Relaxed structures from a DFT study of an adlayer of C2H5 on Pt(111)

They can include metastable forms and reference structures, such as a clean host or a free molecule. Learned potentials proposed many of the starting structures, and made any amorphous part.

A slab (C10H25Pt76), relaxed in rev-vdW-DF2 with the first 38 atoms held:
111
Lattice="12.1874 0 0 -6.0937 10.5546 0 0 0 25" pbc="T T F"
Pt 0 0 6
Pt 4.811 0.555 6
Pt 9.622 1.111 6
Pt 2.245 1.667 6
Pt 7.056 2.222 6
Pt -0.321 2.777 6
Pt 4.49 3.333 6
Pt 9.301 3.889 6
Pt 1.924 4.444 6
Pt 6.735 5 6
Pt -0.641 5.555 6
Pt 4.169 6.111 6
Pt -3.207 6.666 6
Pt 1.604 7.222 6
Pt 6.414 7.777 6
Pt -0.962 8.333 6
Pt 3.849 8.888 6
Pt -3.528 9.444 6
Pt 1.283 9.999 6
Pt 3.207 0.37 8.283
Pt 8.018 0.926 8.283
Pt 0.641 1.481 8.283
Pt 5.452 2.037 8.283
Pt 10.263 2.592 8.283
Pt 2.886 3.148 8.283
Pt 7.697 3.703 8.283
Pt 0.321 4.259 8.283
Pt 5.132 4.814 8.283
Pt -2.245 5.37 8.283
Pt 2.566 5.925 8.283
Pt 7.377 6.481 8.283
Pt 0 7.036 8.283
Pt 4.811 7.592 8.283
Pt -2.566 8.147 8.283
Pt 2.245 8.703 8.283
Pt -5.132 9.258 8.283
Pt -0.321 9.814 8.283
Pt 4.49 10.369 8.283
Pt 1.617 0.192 10.528
Pt 11.23 1.287 10.53
Pt 1.292 2.96 10.528
Pt -1.604 6.854 10.518
Pt -1.91 9.654 10.549
Pt 2.892 10.187 10.523
Pt 6.403 0.739 10.564
Pt 3.887 1.857 10.627
Pt 8.661 2.42 10.562
Pt 6.078 3.518 10.567
Pt -1.299 4.065 10.563
Pt 3.551 4.604 10.556
Pt 8.35 5.165 10.557
Pt 0.977 5.747 10.55
Pt 5.785 6.312 10.553
Pt 3.19 7.398 10.562
Pt -4.18 7.958 10.56
Pt 0.661 8.502 10.557
Pt 5.469 9.053 10.564
Pt 0.016 0.013 12.822
Pt 9.644 1.106 12.822
Pt 2.267 1.663 12.825
Pt 7.073 2.226 12.814
Pt -0.302 2.776 12.817
Pt 1.927 4.445 12.802
Pt 6.75 5.002 12.802
Pt -0.629 5.55 12.796
Pt 4.183 6.13 12.794
Pt -3.185 6.667 12.807
Pt -0.956 8.319 12.789
Pt 3.868 8.901 12.809
Pt -3.512 9.457 12.8
Pt 1.307 10.007 12.803
Pt 9.312 3.885 13.034
Pt 1.612 7.227 13.03
Pt 6.44 7.781 13.031
Pt 4.843 0.534 13.055
Pt 4.49 3.368 13.066
C 4.878 0.23 15.123
C 4.504 3.66 15.134
C 9.224 3.876 15.12
C 1.449 7.2 15.111
C 6.421 7.761 15.117
H 4.932 4.663 15.29
H 0.645 7.916 15.343
H -1.594 9.762 15.274
H 8.944 2.844 15.379
H 8.383 4.545 15.366
H 1.089 6.188 15.353
H 6.027 6.768 15.383
H 5.677 8.524 15.39
H 0.877 10.236 15.421
H 4.128 0.936 15.508
H 5.225 2.92 15.505
H 2.44 4.293 15.451
H -1.383 5.323 15.541
H -3.674 7.268 15.512
H -4.028 9.015 15.522
H 6.654 1.413 15.632
H -0.847 3.622 15.582
H 3.532 6.812 15.619
H 3.101 8.539 15.6
H 2.691 2.548 15.66
C 6.228 0.409 15.79
C 3.155 3.535 15.815
C -1.685 4.298 15.815
C 2.73 7.531 15.847
C -4.431 8.022 15.784
H 6.123 0.256 16.882
H 3.277 3.686 16.905
H -1.842 4.278 16.911
H 2.546 7.497 16.938
H -4.559 7.992 16.883

A slab (C10H25Pt76), relaxed in rev-vdW-DF2 with the first 38 atoms held:
111
Lattice="12.1874 0 0 -6.0937 10.5546 0 0 0 25" pbc="T T F"
Pt 0 0 6
Pt 4.811 0.555 6
Pt 9.622 1.111 6
Pt 2.245 1.667 6
Pt 7.056 2.222 6
Pt -0.321 2.777 6
Pt 4.49 3.333 6
Pt 9.301 3.889 6
Pt 1.924 4.444 6
Pt 6.735 5 6
Pt -0.641 5.555 6
Pt 4.169 6.111 6
Pt -3.207 6.666 6
Pt 1.604 7.222 6
Pt 6.414 7.777 6
Pt -0.962 8.333 6
Pt 3.849 8.888 6
Pt -3.528 9.444 6
Pt 1.283 9.999 6
Pt 3.207 0.37 8.283
Pt 8.018 0.926 8.283
Pt 0.641 1.481 8.283
Pt 5.452 2.037 8.283
Pt 10.263 2.592 8.283
Pt 2.886 3.148 8.283
Pt 7.697 3.703 8.283
Pt 0.321 4.259 8.283
Pt 5.132 4.814 8.283
Pt -2.245 5.37 8.283
Pt 2.566 5.925 8.283
Pt 7.377 6.481 8.283
Pt 0 7.036 8.283
Pt 4.811 7.592 8.283
Pt -2.566 8.147 8.283
Pt 2.245 8.703 8.283
Pt -5.132 9.258 8.283
Pt -0.321 9.814 8.283
Pt 4.49 10.369 8.283
Pt 1.288 2.963 10.52
Pt 6.098 3.517 10.523
Pt 3.541 4.625 10.526
Pt -1.602 6.856 10.524
Pt 2.895 10.178 10.527
Pt 1.587 0.178 10.569
Pt 6.4 0.729 10.558
Pt 11.244 1.266 10.557
Pt 3.861 1.83 10.562
Pt 8.675 2.414 10.552
Pt -1.295 4.068 10.558
Pt 8.356 5.168 10.56
Pt 0.978 5.757 10.561
Pt 5.786 6.322 10.552
Pt 3.201 7.407 10.563
Pt -4.183 7.959 10.566
Pt 0.658 8.5 10.559
Pt 5.486 9.072 10.622
Pt -1.921 9.64 10.557
Pt 9.627 1.106 12.801
Pt 2.261 1.67 12.81
Pt 7.066 2.221 12.801
Pt -0.306 2.796 12.798
Pt 4.5 3.337 12.819
Pt 1.938 4.436 12.81
Pt 6.741 4.981 12.797
Pt -0.621 5.559 12.807
Pt 4.183 6.106 12.807
Pt -3.183 6.67 12.804
Pt -0.95 8.329 12.812
Pt 3.877 8.881 12.816
Pt -3.515 9.451 12.813
Pt 1.3 10.001 12.807
Pt 4.824 0.553 13.032
Pt 9.312 3.888 13.026
Pt 1.617 7.223 13.036
Pt 0.004 0.032 13.063
Pt 6.443 7.746 13.059
C 0.022 0.323 15.132
C 4.757 0.522 15.119
C 9.211 3.868 15.111
C 1.573 7.305 15.122
C 6.465 7.445 15.128
H 0.446 1.327 15.287
H 6.073 6.427 15.28
H 3.98 1.257 15.378
H 8.874 2.851 15.366
H 8.401 4.571 15.36
H -3.637 6.877 15.431
H 0.502 7.368 15.373
H 2.052 8.263 15.377
H -1.699 10.067 15.368
H 6.856 0.097 15.546
H 10.143 0.945 15.454
H 6.447 1.833 15.55
H 5.722 8.161 15.508
H -5.347 10.139 15.5
H -0.873 3.519 15.577
H -1.336 5.237 15.561
H 1.786 5.174 15.554
H 3.32 6.078 15.577
H -3.939 8.611 15.642
H 4.309 9.755 15.657
C 10.862 0.19 15.814
C 6.073 0.828 15.806
C -1.684 4.224 15.819
C 2.247 6.14 15.819
C -4.373 7.611 15.799
H 10.985 0.338 16.905
H 5.928 0.793 16.903
H -1.845 4.191 16.914
H 2.155 6.268 16.915
H 7.704 7.457 16.89

A slab (C10H25Pt76), relaxed in rev-vdW-DF2 with the first 38 atoms held:
111
Lattice="12.1874 0 0 -6.0937 10.5546 0 0 0 25" pbc="T T F"
Pt 0 0 6
Pt 4.811 0.555 6
Pt 9.622 1.111 6
Pt 2.245 1.667 6
Pt 7.056 2.222 6
Pt -0.321 2.777 6
Pt 4.49 3.333 6
Pt 9.301 3.889 6
Pt 1.924 4.444 6
Pt 6.735 5 6
Pt -0.641 5.555 6
Pt 4.169 6.111 6
Pt -3.207 6.666 6
Pt 1.604 7.222 6
Pt 6.414 7.777 6
Pt -0.962 8.333 6
Pt 3.849 8.888 6
Pt -3.528 9.444 6
Pt 1.283 9.999 6
Pt 3.207 0.37 8.283
Pt 8.018 0.926 8.283
Pt 0.641 1.481 8.283
Pt 5.452 2.037 8.283
Pt 10.263 2.592 8.283
Pt 2.886 3.148 8.283
Pt 7.697 3.703 8.283
Pt 0.321 4.259 8.283
Pt 5.132 4.814 8.283
Pt -2.245 5.37 8.283
Pt 2.566 5.925 8.283
Pt 7.377 6.481 8.283
Pt 0 7.036 8.283
Pt 4.811 7.592 8.283
Pt -2.566 8.147 8.283
Pt 2.245 8.703 8.283
Pt -5.132 9.258 8.283
Pt -0.321 9.814 8.283
Pt 4.49 10.369 8.283
Pt 6.424 0.741 10.528
Pt 1.285 2.961 10.522
Pt 0.968 5.737 10.523
Pt 3.217 7.408 10.524
Pt 2.895 10.175 10.526
Pt 1.591 0.175 10.569
Pt 11.241 1.266 10.554
Pt 3.861 1.86 10.553
Pt 8.675 2.422 10.557
Pt 6.08 3.518 10.561
Pt -1.301 4.073 10.555
Pt 3.552 4.614 10.56
Pt 8.356 5.168 10.557
Pt 5.792 6.319 10.557
Pt -1.597 6.875 10.554
Pt -4.183 7.956 10.565
Pt 0.62 8.517 10.571
Pt 5.49 9.069 10.623
Pt -1.923 9.62 10.559
Pt 4.825 0.558 12.811
Pt 9.629 1.111 12.805
Pt 2.266 1.668 12.795
Pt 7.074 2.213 12.811
Pt -0.299 2.796 12.789
Pt 1.931 4.453 12.812
Pt 6.747 4.99 12.795
Pt -0.62 5.572 12.802
Pt 4.175 6.114 12.807
Pt -3.189 6.67 12.801
Pt 1.627 7.228 12.812
Pt 3.867 8.891 12.821
Pt -3.516 9.449 12.818
Pt 1.302 10.011 12.821
Pt 4.5 3.335 13.031
Pt 9.328 3.893 13.033
Pt -0.942 8.338 13.039
Pt 0 0.033 13.052
Pt 6.433 7.752 13.067
C -0.139 0.314 15.119
C 4.385 3.276 15.116
C 9.329 3.896 15.12
C 6.552 7.497 15.136
C -1.044 8.367 15.124
H 11.313 1.12 15.261
H 3.899 2.315 15.343
H 7.23 6.644 15.294
H 8.947 2.9 15.396
H 3.695 4.092 15.38
H 8.576 4.65 15.395
H -1.71 7.528 15.381
H -1.558 9.312 15.362
H 1.587 1.598 15.468
H -0.757 3.437 15.517
H -1.126 5.174 15.498
H 4.729 6.346 15.475
H 7.058 8.404 15.496
H 5.51 9.934 15.485
H 6.398 2.576 15.569
H 6.226 4.349 15.585
H 0.833 7.34 15.569
H 0.951 9.118 15.586
H 4.511 8.096 15.668
H -4.16 10.417 15.659
C 1.168 0.638 15.815
C 5.716 3.403 15.825
C -1.523 4.184 15.778
C 5.221 7.269 15.827
C 0.294 8.267 15.827
H 0.992 0.725 16.904
H 5.552 3.378 16.92
H -1.647 4.171 16.878
H 5.384 7.166 16.917
H 0.13 8.265 16.922

A slab (C12H30Pt76), relaxed in rev-vdW-DF2 with the first 38 atoms held:
118
Lattice="12.1874 0 0 -6.0937 10.5546 0 0 0 25" pbc="T T F"
Pt 0 0 6
Pt 4.811 0.555 6
Pt 9.622 1.111 6
Pt 2.245 1.667 6
Pt 7.056 2.222 6
Pt -0.321 2.777 6
Pt 4.49 3.333 6
Pt 9.301 3.889 6
Pt 1.924 4.444 6
Pt 6.735 5 6
Pt -0.641 5.555 6
Pt 4.169 6.111 6
Pt -3.207 6.666 6
Pt 1.604 7.222 6
Pt 6.414 7.777 6
Pt -0.962 8.333 6
Pt 3.849 8.888 6
Pt -3.528 9.444 6
Pt 1.283 9.999 6
Pt 3.207 0.37 8.283
Pt 8.018 0.926 8.283
Pt 0.641 1.481 8.283
Pt 5.452 2.037 8.283
Pt 10.263 2.592 8.283
Pt 2.886 3.148 8.283
Pt 7.697 3.703 8.283
Pt 0.321 4.259 8.283
Pt 5.132 4.814 8.283
Pt -2.245 5.37 8.283
Pt 2.566 5.925 8.283
Pt 7.377 6.481 8.283
Pt 0 7.036 8.283
Pt 4.811 7.592 8.283
Pt -2.566 8.147 8.283
Pt 2.245 8.703 8.283
Pt -5.132 9.258 8.283
Pt -0.321 9.814 8.283
Pt 4.49 10.369 8.283
Pt 1.293 2.959 10.52
Pt 0.98 5.748 10.544
Pt 5.784 6.326 10.548
Pt -1.605 6.855 10.513
Pt -1.918 9.654 10.549
Pt 2.898 10.179 10.524
Pt 1.597 0.187 10.559
Pt 6.403 0.732 10.562
Pt 11.243 1.265 10.554
Pt 3.889 1.853 10.615
Pt 8.664 2.414 10.553
Pt 6.078 3.516 10.559
Pt -1.303 4.061 10.551
Pt 3.554 4.607 10.553
Pt 8.348 5.166 10.551
Pt 3.199 7.405 10.56
Pt -4.182 7.963 10.562
Pt 0.662 8.5 10.555
Pt 5.491 9.077 10.624
Pt 9.634 1.106 12.804
Pt 2.282 1.662 12.8
Pt 7.067 2.22 12.807
Pt -0.308 2.796 12.789
Pt 1.931 4.441 12.793
Pt 6.746 4.988 12.786
Pt -0.631 5.552 12.785
Pt 4.182 6.127 12.791
Pt -3.183 6.666 12.796
Pt -0.952 8.315 12.787
Pt 3.88 8.893 12.816
Pt -3.511 9.451 12.805
Pt 1.311 9.997 12.803
Pt 9.306 3.885 13.025
Pt 1.609 7.216 13.026
Pt 0.016 0.041 13.061
Pt 4.847 0.523 13.055
Pt 4.492 3.362 13.059
Pt 6.449 7.756 13.057
C 4.886 0.212 15.122
C 0.121 0.399 15.12
C 4.503 3.635 15.129
C 9.181 3.876 15.109
C 1.408 7.12 15.103
C 6.491 7.501 15.129
H 0.587 1.39 15.23
H 4.911 4.644 15.294
H 8.354 4.564 15.347
H 0.98 6.126 15.304
H 6.079 6.496 15.308
H -1.589 9.744 15.271
H 8.864 2.854 15.367
H -3.621 6.891 15.43
H 0.65 7.879 15.352
H 0.884 10.21 15.417
H 4.14 0.919 15.511
H 10.273 1.096 15.474
H 5.238 2.906 15.496
H 2.425 4.222 15.454
H 5.768 8.24 15.505
H -5.263 10.2 15.489
H 6.665 1.387 15.635
H -0.896 3.585 15.588
H -1.411 5.29 15.574
H 3.465 6.596 15.605
H -3.885 8.635 15.612
H 2.718 2.483 15.657
H 3.115 8.337 15.677
C 6.237 0.384 15.791
C 3.158 3.48 15.814
C -1.729 4.266 15.827
C -4.339 7.647 15.79
H 4.406 9.916 15.77
C 10.984 0.344 15.853
C 2.696 7.338 15.867
H 6.132 0.227 16.882
H 11.15 0.55 16.928
H 3.279 3.629 16.904
H -1.896 4.225 16.921
H 7.743 7.516 16.885
H 2.5 7.253 16.954

A slab (C12H30Pt76), relaxed in rev-vdW-DF2 with the first 38 atoms held:
118
Lattice="12.1874 0 0 -6.0937 10.5546 0 0 0 25" pbc="T T F"
Pt 0 0 6
Pt 4.811 0.555 6
Pt 9.622 1.111 6
Pt 2.245 1.667 6
Pt 7.056 2.222 6
Pt -0.321 2.777 6
Pt 4.49 3.333 6
Pt 9.301 3.889 6
Pt 1.924 4.444 6
Pt 6.735 5 6
Pt -0.641 5.555 6
Pt 4.169 6.111 6
Pt -3.207 6.666 6
Pt 1.604 7.222 6
Pt 6.414 7.777 6
Pt -0.962 8.333 6
Pt 3.849 8.888 6
Pt -3.528 9.444 6
Pt 1.283 9.999 6
Pt 3.207 0.37 8.283
Pt 8.018 0.926 8.283
Pt 0.641 1.481 8.283
Pt 5.452 2.037 8.283
Pt 10.263 2.592 8.283
Pt 2.886 3.148 8.283
Pt 7.697 3.703 8.283
Pt 0.321 4.259 8.283
Pt 5.132 4.814 8.283
Pt -2.245 5.37 8.283
Pt 2.566 5.925 8.283
Pt 7.377 6.481 8.283
Pt 0 7.036 8.283
Pt 4.811 7.592 8.283
Pt -2.566 8.147 8.283
Pt 2.245 8.703 8.283
Pt -5.132 9.258 8.283
Pt -0.321 9.814 8.283
Pt 4.49 10.369 8.283
Pt 1.294 2.956 10.514
Pt -1.302 4.061 10.548
Pt 3.555 4.611 10.545
Pt 0.979 5.748 10.54
Pt 5.79 6.324 10.548
Pt -1.604 6.857 10.514
Pt 2.895 10.181 10.524
Pt 1.6 0.187 10.558
Pt 6.402 0.732 10.569
Pt 11.242 1.264 10.554
Pt 3.89 1.854 10.611
Pt 8.66 2.415 10.557
Pt 6.076 3.514 10.569
Pt 8.35 5.164 10.553
Pt 3.201 7.408 10.556
Pt -4.18 7.961 10.562
Pt 0.665 8.498 10.562
Pt 5.492 9.078 10.619
Pt -1.914 9.652 10.551
Pt 9.635 1.104 12.807
Pt 2.287 1.668 12.798
Pt 7.069 2.214 12.821
Pt -0.302 2.794 12.784
Pt 1.931 4.436 12.779
Pt 6.755 4.987 12.792
Pt -0.626 5.555 12.781
Pt 4.187 6.133 12.78
Pt -3.18 6.667 12.799
Pt -0.947 8.318 12.795
Pt 3.88 8.895 12.811
Pt -3.51 9.448 12.8
Pt 1.307 9.998 12.808
Pt 9.319 3.882 13.024
Pt 1.617 7.207 13.031
Pt 0.022 0.042 13.056
Pt 4.838 0.526 13.065
Pt 4.496 3.373 13.06
Pt 6.45 7.758 13.052
C 4.741 0.261 15.137
C 0.152 0.39 15.115
C 4.293 3.749 15.107
C 9.28 3.875 15.111
C 1.491 6.965 15.103
C 6.444 7.522 15.126
H 0.628 1.378 15.227
H 3.843 4.751 15.195
H 1.518 5.876 15.271
H 5.962 6.549 15.305
H -2.081 10.003 15.286
H 8.908 2.875 15.381
H 3.545 3.015 15.446
H 8.51 4.612 15.377
H -3.699 6.814 15.442
H 0.485 7.327 15.366
H 10.31 1.095 15.487
H 4.3 1.193 15.509
H -0.8 3.465 15.525
H -1.22 5.194 15.527
H 5.767 8.309 15.484
H 0.361 9.524 15.487
H -5.233 10.186 15.474
H 6.827 0.699 15.643
H 6.303 4.439 15.565
H 3.576 7.301 15.637
H -3.894 8.563 15.655
H 2.56 8.761 15.719
H 6.083 2.696 15.794
C -1.588 4.189 15.788
C 7.797 7.592 15.808
H 4.434 9.911 15.765
C -0.04 10.491 15.822
C 11.019 0.336 15.855
C 5.586 3.67 15.892
C 2.573 7.675 15.89
H 11.191 0.53 16.931
H -1.724 4.155 16.887
H 7.67 7.445 16.898
H -0.203 10.427 16.916
H 5.378 3.839 16.966
H 2.412 7.503 16.972

A slab (C12H30Pt76), relaxed in rev-vdW-DF2 with the first 38 atoms held:
118
Lattice="12.1874 0 0 -6.0937 10.5546 0 0 0 25" pbc="T T F"
Pt 0 0 6
Pt 4.811 0.555 6
Pt 9.622 1.111 6
Pt 2.245 1.667 6
Pt 7.056 2.222 6
Pt -0.321 2.777 6
Pt 4.49 3.333 6
Pt 9.301 3.889 6
Pt 1.924 4.444 6
Pt 6.735 5 6
Pt -0.641 5.555 6
Pt 4.169 6.111 6
Pt -3.207 6.666 6
Pt 1.604 7.222 6
Pt 6.414 7.777 6
Pt -0.962 8.333 6
Pt 3.849 8.888 6
Pt -3.528 9.444 6
Pt 1.283 9.999 6
Pt 3.207 0.37 8.283
Pt 8.018 0.926 8.283
Pt 0.641 1.481 8.283
Pt 5.452 2.037 8.283
Pt 10.263 2.592 8.283
Pt 2.886 3.148 8.283
Pt 7.697 3.703 8.283
Pt 0.321 4.259 8.283
Pt 5.132 4.814 8.283
Pt -2.245 5.37 8.283
Pt 2.566 5.925 8.283
Pt 7.377 6.481 8.283
Pt 0 7.036 8.283
Pt 4.811 7.592 8.283
Pt -2.566 8.147 8.283
Pt 2.245 8.703 8.283
Pt -5.132 9.258 8.283
Pt -0.321 9.814 8.283
Pt 4.49 10.369 8.283
Pt 1.612 0.18 10.51
Pt 6.426 0.726 10.517
Pt 3.861 1.866 10.547
Pt 1.257 2.968 10.549
Pt 3.537 4.611 10.55
Pt 8.362 5.16 10.549
Pt 5.46 9.055 10.546
Pt -1.904 9.599 10.543
Pt 2.89 10.186 10.525
Pt 11.233 1.321 10.563
Pt 8.67 2.426 10.565
Pt 6.077 3.516 10.555
Pt -1.288 4.054 10.626
Pt 0.962 5.75 10.563
Pt 5.781 6.315 10.551
Pt -1.59 6.853 10.567
Pt 3.176 7.4 10.552
Pt -4.184 7.941 10.552
Pt 0.633 8.481 10.623
Pt 4.816 0.54 12.784
Pt 9.627 1.093 12.822
Pt 2.258 1.644 12.781
Pt 7.053 2.197 12.8
Pt 1.925 4.442 12.791
Pt 6.723 4.996 12.783
Pt -0.642 5.535 12.828
Pt 4.178 6.103 12.789
Pt -3.207 6.654 12.797
Pt 3.851 8.888 12.795
Pt -3.539 9.446 12.779
Pt 1.275 9.993 12.816
Pt 6.087 10.553 12.78
Pt 4.483 3.318 13.023
Pt 6.417 7.773 13.03
Pt -0.29 2.755 13.07
Pt 9.265 3.869 13.052
Pt 1.631 7.216 13.061
Pt -0.988 8.325 13.052
C 0.062 2.739 15.132
C 4.491 3.38 15.108
C 8.96 4.005 15.113
C 1.876 7.091 15.131
C 6.435 7.984 15.107
C -1.25 8.531 15.115
H 8.182 4.772 15.246
H -1.937 9.382 15.242
H 1.039 3.233 15.265
H 2.53 6.222 15.301
H 5.83 8.881 15.306
H 0.854 0.727 15.438
H 5.485 3.771 15.373
H 3.736 4.138 15.372
H -4.707 8.211 15.366
H 3.452 8.571 15.434
H 4.96 1.292 15.538
H 3.217 1.66 15.546
H 7.596 2.337 15.454
H -0.714 3.399 15.54
H -2.285 4.418 15.497
H 0.874 6.841 15.507
H -2.783 7.023 15.47
H -0.259 8.832 15.485
H 4.875 6.541 15.598
H 1.816 9.225 15.629
H 11.279 0.85 15.654
H 9.309 1.915 15.654
H 6.521 5.886 15.697
H -1.128 6.424 15.69
C 0.045 1.379 15.804
C 4.212 2.059 15.799
C 8.571 2.715 15.809
C -1.778 7.302 15.827
C 2.438 8.332 15.798
C 5.913 6.785 15.871
H 0.188 1.509 16.895
H 4.25 2.204 16.896
H 8.486 2.895 16.898
H -1.849 7.504 16.913
H 2.506 8.166 16.891
H 5.936 7.001 16.956

A slab (C12H30Pt76), relaxed in rev-vdW-DF2 with the first 38 atoms held:
118
Lattice="12.1874 0 0 -6.0937 10.5546 0 0 0 25" pbc="T T F"
Pt 0 0 6
Pt 4.811 0.555 6
Pt 9.622 1.111 6
Pt 2.245 1.667 6
Pt 7.056 2.222 6
Pt -0.321 2.777 6
Pt 4.49 3.333 6
Pt 9.301 3.889 6
Pt 1.924 4.444 6
Pt 6.735 5 6
Pt -0.641 5.555 6
Pt 4.169 6.111 6
Pt -3.207 6.666 6
Pt 1.604 7.222 6
Pt 6.414 7.777 6
Pt -0.962 8.333 6
Pt 3.849 8.888 6
Pt -3.528 9.444 6
Pt 1.283 9.999 6
Pt 3.207 0.37 8.283
Pt 8.018 0.926 8.283
Pt 0.641 1.481 8.283
Pt 5.452 2.037 8.283
Pt 10.263 2.592 8.283
Pt 2.886 3.148 8.283
Pt 7.697 3.703 8.283
Pt 0.321 4.259 8.283
Pt 5.132 4.814 8.283
Pt -2.245 5.37 8.283
Pt 2.566 5.925 8.283
Pt 7.377 6.481 8.283
Pt 0 7.036 8.283
Pt 4.811 7.592 8.283
Pt -2.566 8.147 8.283
Pt 2.245 8.703 8.283
Pt -5.132 9.258 8.283
Pt -0.321 9.814 8.283
Pt 4.49 10.369 8.283
Pt 11.248 1.273 10.544
Pt 3.847 1.843 10.521
Pt 8.667 2.424 10.549
Pt 0.968 5.719 10.549
Pt -1.606 6.842 10.524
Pt 3.217 7.399 10.514
Pt 2.871 10.177 10.548
Pt 1.589 0.157 10.617
Pt 6.427 0.73 10.552
Pt 1.292 2.973 10.554
Pt 6.103 3.536 10.559
Pt -1.311 4.064 10.553
Pt 3.513 4.62 10.554
Pt 8.333 5.157 10.624
Pt 5.805 6.281 10.554
Pt -4.153 7.976 10.574
Pt 0.646 8.537 10.552
Pt 5.467 9.08 10.559
Pt -1.952 9.625 10.553
Pt 4.818 0.559 12.792
Pt 9.601 1.106 12.764
Pt 2.238 1.65 12.807
Pt 7.054 2.217 12.807
Pt -0.304 2.767 12.785
Pt 4.487 3.316 12.799
Pt -0.642 5.553 12.8
Pt 4.162 6.115 12.788
Pt -3.216 6.651 12.817
Pt 1.601 7.216 12.789
Pt 6.426 7.767 12.815
Pt -0.952 8.312 12.796
Pt 3.845 8.863 12.794
Pt 1.929 4.441 13.024
Pt 1.28 9.989 13.03
Pt 6.053 10.54 13.047
Pt 9.331 3.86 13.064
Pt 6.708 4.988 13.056
Pt -3.493 9.439 13.069
C 11.787 0.107 15.102
C 9.565 3.578 15.121
C 1.992 4.614 15.103
C 6.46 5.111 15.127
C -3.148 9.632 15.122
C 1.318 10.102 15.114
H 10.895 0.743 15.218
H 10.188 2.678 15.231
H -2.261 10.279 15.218
H 3.009 4.971 15.331
H 1.284 5.422 15.343
H 5.808 5.984 15.291
H 8.343 0.087 15.351
H 6.558 0.194 15.373
H 4.875 3.64 15.433
H 0.464 0.666 15.491
H 8.555 3.34 15.481
H -1.007 4.995 15.493
H 7.465 5.353 15.502
H -2.043 7.804 15.53
H 4.574 8.831 15.47
H -4.018 10.186 15.494
H 2.356 2.52 15.6
H 0.638 2.993 15.634
H 6.508 2.978 15.63
H 2.09 8.11 15.568
H 0.314 8.229 15.605
H -3.804 7.648 15.747
H 6.331 8.645 15.667
C 5.89 3.875 15.796
H -2.627 5.649 15.806
C 1.246 8.768 15.831
C 5.49 9.339 15.816
C 1.661 3.339 15.85
C -2.011 4.744 15.871
C -2.949 8.33 15.868
H 1.731 3.521 16.941
H 5.825 4.043 16.889
H -1.91 4.479 16.942
H -2.836 8.538 16.95
H 1.282 8.939 16.925
H 5.387 9.519 16.904

A slab (C14H35Pt76), relaxed in rev-vdW-DF2 with the first 38 atoms held:
125
Lattice="12.1874 0 0 -6.0937 10.5546 0 0 0 25" pbc="T T F"
Pt 0 0 6
Pt 4.811 0.555 6
Pt 9.622 1.111 6
Pt 2.245 1.667 6
Pt 7.056 2.222 6
Pt -0.321 2.777 6
Pt 4.49 3.333 6
Pt 9.301 3.889 6
Pt 1.924 4.444 6
Pt 6.735 5 6
Pt -0.641 5.555 6
Pt 4.169 6.111 6
Pt -3.207 6.666 6
Pt 1.604 7.222 6
Pt 6.414 7.777 6
Pt -0.962 8.333 6
Pt 3.849 8.888 6
Pt -3.528 9.444 6
Pt 1.283 9.999 6
Pt 3.207 0.37 8.283
Pt 8.018 0.926 8.283
Pt 0.641 1.481 8.283
Pt 5.452 2.037 8.283
Pt 10.263 2.592 8.283
Pt 2.886 3.148 8.283
Pt 7.697 3.703 8.283
Pt 0.321 4.259 8.283
Pt 5.132 4.814 8.283
Pt -2.245 5.37 8.283
Pt 2.566 5.925 8.283
Pt 7.377 6.481 8.283
Pt 0 7.036 8.283
Pt 4.811 7.592 8.283
Pt -2.566 8.147 8.283
Pt 2.245 8.703 8.283
Pt -5.132 9.258 8.283
Pt -0.321 9.814 8.283
Pt 4.49 10.369 8.283
Pt 11.236 1.272 10.547
Pt 3.866 1.823 10.54
Pt 1.297 2.975 10.536
Pt -1.307 4.075 10.53
Pt 0.978 5.724 10.537
Pt -1.6 6.88 10.545
Pt 3.23 7.427 10.537
Pt -4.168 7.96 10.521
Pt 1.588 0.17 10.552
Pt 6.403 0.743 10.568
Pt 8.674 2.419 10.564
Pt 6.104 3.533 10.55
Pt 3.505 4.625 10.556
Pt 8.332 5.16 10.611
Pt 5.796 6.278 10.552
Pt 0.628 8.518 10.552
Pt 5.443 9.091 10.612
Pt -1.892 9.63 10.612
Pt 2.896 10.166 10.566
Pt 9.623 1.107 12.807
Pt 2.254 1.674 12.773
Pt 7.071 2.221 12.808
Pt -0.31 2.77 12.756
Pt 4.496 3.339 12.781
Pt -0.635 5.557 12.755
Pt 4.169 6.109 12.781
Pt -3.21 6.668 12.801
Pt 1.612 7.221 12.77
Pt 6.422 7.789 12.802
Pt -3.506 9.432 12.803
Pt 1.289 10.01 12.808
Pt 0.023 0.024 13.046
Pt 9.346 3.891 13.042
Pt 1.919 4.445 13.035
Pt 6.723 4.998 13.039
Pt 4.799 0.583 13.051
Pt -0.933 8.309 13.052
Pt 3.846 8.863 13.05
C 0.115 0.351 15.107
C 4.533 0.798 15.111
C 9.724 4.017 15.094
C 1.62 4.442 15.101
C 6.48 4.879 15.108
C -0.623 8.108 15.109
C 3.763 8.551 15.113
H 0.378 1.413 15.235
H 3.694 1.502 15.232
H -1.411 4.324 15.197
H 0.209 7.395 15.225
H 3.476 7.496 15.242
H 1.037 3.53 15.308
H 5.459 4.508 15.258
H 0.975 5.313 15.303
H 11.269 0.211 15.447
H 7.179 4.095 15.421
H 9.092 4.85 15.428
H 4.802 8.668 15.447
H -0.268 9.096 15.426
H -1.899 10.364 15.443
H -3.979 10.183 15.539
H 10.131 1.944 15.579
H 6.064 2.269 15.575
H -2.152 6.655 15.621
H 5.966 6.931 15.585
H 1.779 9.3 15.566
H 3.471 5.395 15.745
H 7.705 6.588 15.703
H 6.947 8.95 15.741
H 3.054 10.523 15.736
H 6.609 0.589 15.757
H 8.422 2.392 15.765
H 3.526 3.616 15.757
H -2.689 8.34 15.779
C 5.75 1.262 15.883
C 9.454 2.754 15.882
C 2.88 4.488 15.938
C 6.704 6.167 15.868
C -1.831 7.665 15.905
C 2.821 9.458 15.874
C -5.016 10.018 15.865
H -5.069 10.252 16.946
H 5.508 1.302 16.963
H 9.623 2.947 16.96
H 2.61 4.486 17.012
H 6.591 5.979 16.955
H -1.574 7.645 16.983
H 2.889 9.236 16.957
